Relaxed structures from a DFT study of Si3Ge (P-4m2) with As on 6.25% of the Ge sites (7.5×10²⁰ cm⁻³); ordered alloy, periodic array of neutral dopants, at the undoped r2SCAN lattice

They can include metastable forms, forms that only their symmetry keeps from distorting, and reference structures, such as a clean host or a free molecule. Many lattices were held, and may come from another functional.

A doped cell (1 As, 15 Ge and 48 Si atoms), relaxed in r2SCAN on the undoped crystal's lattice:
64
Lattice="0 0 -10.9852 7.7711 7.7711 5.4926 7.7711 -7.7711 -5.4926" pbc="T T T"
Si 7.771 -5.801 -15.054
Si 5.837 -3.889 -12.393
Si 9.707 -3.889 -12.395
Ge 3.895 -3.896 -10.984
Ge 7.772 -3.885 -10.985
As 0.001 -0.001 -10.983
Ge 3.891 0 -10.968
Ge 7.772 -0.002 -10.981
Ge 11.65 -0.001 -10.967
Si 7.771 -5.828 -9.584
Si 3.894 -1.951 -9.581
Si 11.649 -1.951 -9.581
Si 7.771 -1.945 -9.579
Si 3.894 1.948 -9.579
Si 7.771 1.942 -9.58
Si 11.649 1.949 -9.58
Si 5.837 -5.818 -8.236
Si 9.704 -5.817 -8.236
Si 1.956 -1.935 -8.239
Si 5.831 -1.942 -8.237
Si 9.711 -1.941 -8.237
Si 13.586 -1.935 -8.238
Si 1.955 1.931 -8.239
Si 5.832 1.938 -8.237
Si 9.71 1.937 -8.237
Si 13.587 1.932 -8.238
Si 5.822 -3.88 -6.893
Si 9.719 -3.879 -6.894
Si 1.946 -0.002 -6.89
Si 5.826 -0.002 -6.895
Si 9.713 -0.002 -6.893
Si 13.598 -0.002 -6.89
Si 5.821 3.876 -6.894
Si 9.72 3.875 -6.892
Ge 3.877 -3.879 -5.49
Ge 7.771 -3.881 -5.505
Ge 3.887 -0.004 -5.488
Ge 7.769 -0.004 -5.492
Ge 11.655 -0.003 -5.49
Ge 3.876 3.875 -5.491
Ge 7.77 3.877 -5.505
Si 3.883 -1.938 -4.078
Si 7.771 -1.947 -4.08
Si 11.659 -1.938 -4.08
Si 3.884 1.933 -4.08
Si 7.771 1.941 -4.082
Si 11.659 1.933 -4.082
Si 7.77 5.797 -4.069
Si 5.827 -1.945 -2.743
Si 9.716 -1.945 -2.744
Si 5.828 1.942 -2.744
Si 9.715 1.942 -2.746
Si 1.971 -0.001 -1.42
Si 5.827 -0.002 -1.405
Si 9.716 -0.001 -1.407
Si 13.571 -0.001 -1.417
Si 5.835 3.886 -1.408
Si 9.709 3.886 -1.41
Ge 3.893 3.892 0.001
Ge 7.773 3.882 -0.002
Ge 7.772 7.768 0.003
Si 7.771 5.823 1.403
Si 5.838 5.815 2.751
Si 9.704 5.813 2.751
